Relaxed crystal structures

Sr2PtAs2 (C2/m), relaxed in r2SCAN:
{"group": "C2/m", "cell": {"a": 11.617, "b": 4.229, "c": 11.229, "beta": 110.34}, "sites": [["Sr", "4i", 0.083, 0, 0.3988], ["Sr", "4i", 0.3042, 0, 0.8574], ["Pt", "4i", 0.427, 0, 0.1825], ["As", "4i", 0.0456, 0, 0.9133], ["As", "4i", 0.341, 0, 0.3566]]}

Sr3Zn2As4 (C2/m), relaxed in r2SCAN:
{"group": "C2/m", "cell": {"a": 16.169, "b": 4.321, "c": 6.974, "beta": 112.76}, "sites": [["Sr", "2a", 0, 0, 0], ["Sr", "4i", 0.1423, 0, 0.5797], ["Zn", "4i", 0.3279, 0, 0.0318], ["As", "4i", 0.2065, 0, 0.1857], ["As", "4i", 0.4911, 0, 0.3151]]}

Sr3PtZn3 (C2/m), relaxed in r2SCAN:
{"group": "C2/m", "cell": {"a": 11.467, "b": 4.458, "c": 15.694, "beta": 108}, "sites": [["Sr", "4i", 0.0237, 0, 0.3897], ["Sr", "4i", 0.1091, 0, 0.9211], ["Sr", "4i", 0.2508, 0, 0.242], ["Pt", "4i", 0.2694, 0, 0.6145], ["Zn", "4i", 0.3209, 0, 0.4627], ["Zn", "4i", 0.408, 0, 0.9211], ["Zn", "4i", 0.4474, 0, 0.764]]}

Sr3PtZn3 (Imm2), relaxed in r2SCAN:
{"group": "Imm2", "cell": {"a": 4.449, "b": 4.436, "c": 19.819}, "sites": [["Sr", "2a", 0, 0, 0], ["Sr", "2b", 0, 0.5, 0.689], ["Sr", "2b", 0, 0.5, 0.3282], ["Pt", "2a", 0, 0, 0.4383], ["Zn", "2a", 0, 0, 0.5667], ["Zn", "2b", 0, 0.5, 0.8755], ["Zn", "2b", 0, 0.5, 0.1359]]}

Sr5Hg2 (C2/c), relaxed in r2SCAN:
{"group": "C2/c", "cell": {"a": 18.861, "b": 7.543, "c": 8.484, "beta": 98.32}, "sites": [["Sr", "4e", 0, 0.0741, 0.25], ["Sr", "8f", 0.0911, 0.3947, 0.9203], ["Sr", "8f", 0.217, 0.08, 0.3152], ["Hg", "8f", 0.1115, 0.2059, 0.5784]]}

Sr5Hg2 (C2/c), relaxed in PBEsol:
{"group": "C2/c", "cell": {"a": 18.527, "b": 7.483, "c": 8.297, "beta": 98}, "sites": [["Sr", "4e", 0, 0.0762, 0.25], ["Sr", "8f", 0.0913, 0.3934, 0.9229], ["Sr", "8f", 0.218, 0.0871, 0.309], ["Hg", "8f", 0.1111, 0.203, 0.5804]]}

Sr2PtAs2 (Immm), relaxed in r2SCAN:
{"group": "Immm", "cell": {"a": 3.894, "b": 7.127, "c": 8.983}, "sites": [["Sr", "4i", 0, 0, 0.2977], ["Pt", "2b", 0, 0.5, 0.5], ["As", "4g", 0, 0.2323, 0]]}

Sr2PtGe2 (Immm), relaxed in r2SCAN:
{"group": "Immm", "cell": {"a": 4.238, "b": 6.211, "c": 9.518}, "sites": [["Sr", "4i", 0, 0, 0.3075], ["Pt", "2b", 0, 0.5, 0.5], ["Ge", "4g", 0, 0.2222, 0]]}
